Relaxed structures from a DFT study of SF4 adsorbed on bare Rh(111)

They can include metastable forms and reference structures, such as a clean host or a free molecule. Learned potentials proposed many of the starting structures, and made any amorphous part.

A slab (F4Rh64S), relaxed in r2SCAN+rVV10 with the first 32 atoms held:
69
Lattice="10.7142 0 0 -5.3571 9.2788 0 0 0 27" pbc="T T F"
Rh 0 1.546 5
Rh 2.679 1.546 5
Rh 5.357 1.546 5
Rh 8.036 1.546 5
Rh -1.339 3.866 5
Rh 1.339 3.866 5
Rh 4.018 3.866 5
Rh 6.696 3.866 5
Rh -2.679 6.186 5
Rh 0 6.186 5
Rh 2.679 6.186 5
Rh 5.357 6.186 5
Rh -4.018 8.506 5
Rh -1.339 8.506 5
Rh 1.339 8.506 5
Rh 4.018 8.506 5
Rh 1.339 0.773 7.187
Rh 4.018 0.773 7.187
Rh 6.696 0.773 7.187
Rh 9.375 0.773 7.187
Rh 0 3.093 7.187
Rh 2.679 3.093 7.187
Rh 5.357 3.093 7.187
Rh 8.036 3.093 7.187
Rh -1.339 5.413 7.187
Rh 1.339 5.413 7.187
Rh 4.018 5.413 7.187
Rh 6.696 5.413 7.187
Rh -2.679 7.732 7.187
Rh 0 7.732 7.187
Rh 2.679 7.732 7.187
Rh 5.357 7.732 7.187
Rh -1.34 2.33 9.331
Rh 1.335 2.334 9.331
Rh 4.011 2.327 9.33
Rh 6.691 2.324 9.331
Rh -2.678 4.643 9.334
Rh 5.35 4.643 9.332
Rh -4.018 6.96 9.33
Rh 3.998 6.957 9.35
Rh -2.677 9.275 9.325
Rh 0 9.274 9.331
Rh 2.67 9.275 9.331
Rh 5.35 9.278 9.329
Rh -0.004 4.66 9.363
Rh 2.668 4.662 9.355
Rh -1.331 6.958 9.355
Rh 1.332 6.954 9.375
Rh -0.007 1.545 11.484
Rh 2.672 1.543 11.48
Rh 5.346 1.556 11.484
Rh 8.029 1.555 11.481
Rh -1.367 3.836 11.487
Rh 1.344 3.821 11.484
Rh 4.021 3.849 11.487
Rh 6.685 3.864 11.487
Rh -2.726 6.189 11.483
Rh 2.708 6.183 11.539
Rh 5.369 6.188 11.479
Rh -4.028 8.515 11.482
Rh -1.369 8.545 11.487
Rh 4.018 8.524 11.48
Rh 1.336 8.558 11.481
Rh -0.014 6.184 11.727
F 2.75 6.224 13.493
S -0.103 6.206 13.728
F -1.496 6.221 14.494
F 0.473 7.354 14.638
F 0.457 5.065 14.656

A slab (F4Rh64S), relaxed in r2SCAN+rVV10 with the first 32 atoms held:
69
Lattice="10.7142 0 0 -5.3571 9.2788 0 0 0 27" pbc="T T F"
Rh 0 1.546 5
Rh 2.679 1.546 5
Rh 5.357 1.546 5
Rh 8.036 1.546 5
Rh -1.339 3.866 5
Rh 1.339 3.866 5
Rh 4.018 3.866 5
Rh 6.696 3.866 5
Rh -2.679 6.186 5
Rh 0 6.186 5
Rh 2.679 6.186 5
Rh 5.357 6.186 5
Rh -4.018 8.506 5
Rh -1.339 8.506 5
Rh 1.339 8.506 5
Rh 4.018 8.506 5
Rh 1.339 0.773 7.187
Rh 4.018 0.773 7.187
Rh 6.696 0.773 7.187
Rh 9.375 0.773 7.187
Rh 0 3.093 7.187
Rh 2.679 3.093 7.187
Rh 5.357 3.093 7.187
Rh 8.036 3.093 7.187
Rh -1.339 5.413 7.187
Rh 1.339 5.413 7.187
Rh 4.018 5.413 7.187
Rh 6.696 5.413 7.187
Rh -2.679 7.732 7.187
Rh 0 7.732 7.187
Rh 2.679 7.732 7.187
Rh 5.357 7.732 7.187
Rh 8.029 -0.001 9.329
Rh -1.344 2.334 9.331
Rh 1.333 2.327 9.329
Rh 4.013 2.324 9.331
Rh 6.696 2.33 9.331
Rh 2.672 4.643 9.332
Rh 5.357 4.643 9.334
Rh 1.32 6.957 9.349
Rh 4.018 6.96 9.33
Rh -5.356 9.276 9.325
Rh -2.679 9.274 9.33
Rh -0.009 9.275 9.331
Rh -2.683 4.661 9.363
Rh -0.01 4.662 9.355
Rh -4.01 6.958 9.356
Rh -1.347 6.954 9.375
Rh -0.006 1.543 11.48
Rh 8.029 1.546 11.484
Rh 2.668 1.556 11.485
Rh 5.351 1.555 11.481
Rh -1.334 3.821 11.484
Rh 1.343 3.85 11.487
Rh 6.669 3.836 11.487
Rh 4.007 3.865 11.487
Rh 0.03 6.184 11.538
Rh 2.691 6.189 11.479
Rh 5.311 6.189 11.483
Rh -4.047 8.545 11.487
Rh 1.34 8.525 11.48
Rh 4.007 8.515 11.482
Rh -1.343 8.559 11.48
Rh -2.692 6.184 11.727
F 0.074 6.245 13.492
S -2.774 6.202 13.729
F 6.55 6.192 14.498
F -2.215 7.357 14.64
F -2.192 5.068 14.652

A slab (F4Rh64S), relaxed in rev-vdW-DF2 with the first 32 atoms held:
69
Lattice="10.7806 0 0 -5.3903 9.3363 0 0 0 27.1674" pbc="T T F"
Rh 0 1.556 5.031
Rh 2.696 1.556 5.031
Rh 5.39 1.556 5.031
Rh 8.086 1.556 5.031
Rh -1.347 3.89 5.031
Rh 1.347 3.89 5.031
Rh 4.043 3.89 5.031
Rh 6.737 3.89 5.031
Rh -2.696 6.224 5.031
Rh 0 6.224 5.031
Rh 2.696 6.224 5.031
Rh 5.39 6.224 5.031
Rh -4.043 8.559 5.031
Rh -1.347 8.559 5.031
Rh 1.347 8.559 5.031
Rh 4.043 8.559 5.031
Rh 1.347 0.778 7.232
Rh 4.043 0.778 7.232
Rh 6.737 0.778 7.232
Rh 9.433 0.778 7.232
Rh 0 3.112 7.232
Rh 2.696 3.112 7.232
Rh 5.39 3.112 7.232
Rh 8.086 3.112 7.232
Rh -1.347 5.447 7.232
Rh 1.347 5.447 7.232
Rh 4.043 5.447 7.232
Rh 6.738 5.447 7.232
Rh -2.696 7.78 7.232
Rh 0 7.78 7.232
Rh 2.696 7.78 7.232
Rh 5.39 7.78 7.232
Rh 2.692 0.002 9.394
Rh 5.389 0.005 9.399
Rh 8.071 0.009 9.393
Rh 10.764 0 9.409
Rh 1.336 2.337 9.39
Rh 4.052 2.328 9.415
Rh 6.733 2.332 9.399
Rh 9.413 2.329 9.408
Rh -0.007 4.673 9.396
Rh 2.686 4.676 9.39
Rh 5.386 4.67 9.394
Rh 8.079 4.667 9.394
Rh -1.35 7.007 9.394
Rh 1.342 7.021 9.409
Rh 4.036 7.017 9.41
Rh 6.733 7.005 9.394
Rh 0.006 1.571 11.554
Rh 2.671 1.565 11.556
Rh 5.339 1.585 11.577
Rh 8.092 1.563 11.649
Rh -1.356 3.898 11.562
Rh 1.336 3.897 11.556
Rh 4.023 3.907 11.556
Rh 6.736 3.908 11.555
Rh -2.701 6.227 11.558
Rh -0.011 6.228 11.562
Rh 2.685 6.213 11.554
Rh 5.392 6.212 11.556
Rh 1.345 8.55 11.649
Rh 4.075 8.539 11.58
Rh -4.032 8.563 11.556
Rh -1.364 8.551 11.556
S 7.399 0.396 13.574
F 5.811 1.314 13.734
F 3.579 8.826 13.753
F 7.965 1.394 14.757
F 1.429 8.744 14.757

A slab (F4Rh64S), relaxed in vdW-DF2 with the first 32 atoms held:
69
Lattice="11.1738 0 0 -5.5869 9.6768 0 0 0 28.1583" pbc="T T F"
Rh 0 1.612 5.215
Rh 2.794 1.612 5.215
Rh 5.587 1.612 5.215
Rh 8.381 1.612 5.215
Rh -1.396 4.032 5.215
Rh 1.396 4.032 5.215
Rh 4.19 4.032 5.215
Rh 6.983 4.032 5.215
Rh -2.794 6.451 5.215
Rh 0 6.451 5.215
Rh 2.794 6.451 5.215
Rh 5.587 6.451 5.215
Rh -4.19 8.871 5.215
Rh -1.396 8.871 5.215
Rh 1.396 8.871 5.215
Rh 4.19 8.871 5.215
Rh 1.396 0.806 7.495
Rh 4.19 0.806 7.495
Rh 6.983 0.806 7.495
Rh 9.777 0.806 7.495
Rh 0 3.226 7.495
Rh 2.794 3.226 7.495
Rh 5.587 3.226 7.495
Rh 8.381 3.226 7.495
Rh -1.396 5.645 7.495
Rh 1.396 5.645 7.495
Rh 4.19 5.645 7.495
Rh 6.983 5.645 7.495
Rh -2.794 8.064 7.495
Rh 0 8.064 7.495
Rh 2.794 8.064 7.495
Rh 5.587 8.064 7.495
Rh 5.593 0.008 9.74
Rh 8.372 0.005 9.737
Rh 11.164 0.007 9.733
Rh 1.394 2.424 9.73
Rh 4.193 2.417 9.727
Rh 6.98 2.41 9.74
Rh 9.764 2.414 9.736
Rh 2.788 4.839 9.73
Rh 8.378 4.832 9.728
Rh -1.393 7.263 9.728
Rh 1.395 7.271 9.736
Rh 4.179 7.262 9.733
Rh 6.98 7.26 9.715
Rh 2.799 0.033 9.771
Rh 0.029 4.822 9.775
Rh 5.562 4.817 9.771
Rh -0.04 1.595 11.973
Rh 2.789 1.558 11.995
Rh -1.419 4.033 11.978
Rh 1.337 4.066 12.008
Rh 4.236 4.063 11.995
Rh 6.992 4.084 11.984
Rh -2.792 6.45 11.97
Rh -0.012 6.471 11.978
Rh 2.789 6.495 11.974
Rh 5.595 6.463 11.972
Rh -1.437 8.838 11.983
Rh 4.229 8.848 11.982
Rh -4.196 8.858 11.972
Rh 5.583 1.615 12.084
Rh 8.396 1.621 12.09
Rh 1.397 8.853 12.091
F 2.735 3.26 13.57
S 6.981 0.809 13.806
F 5.766 0.12 14.842
F 6.972 2.208 14.839
F 8.179 0.119 14.863
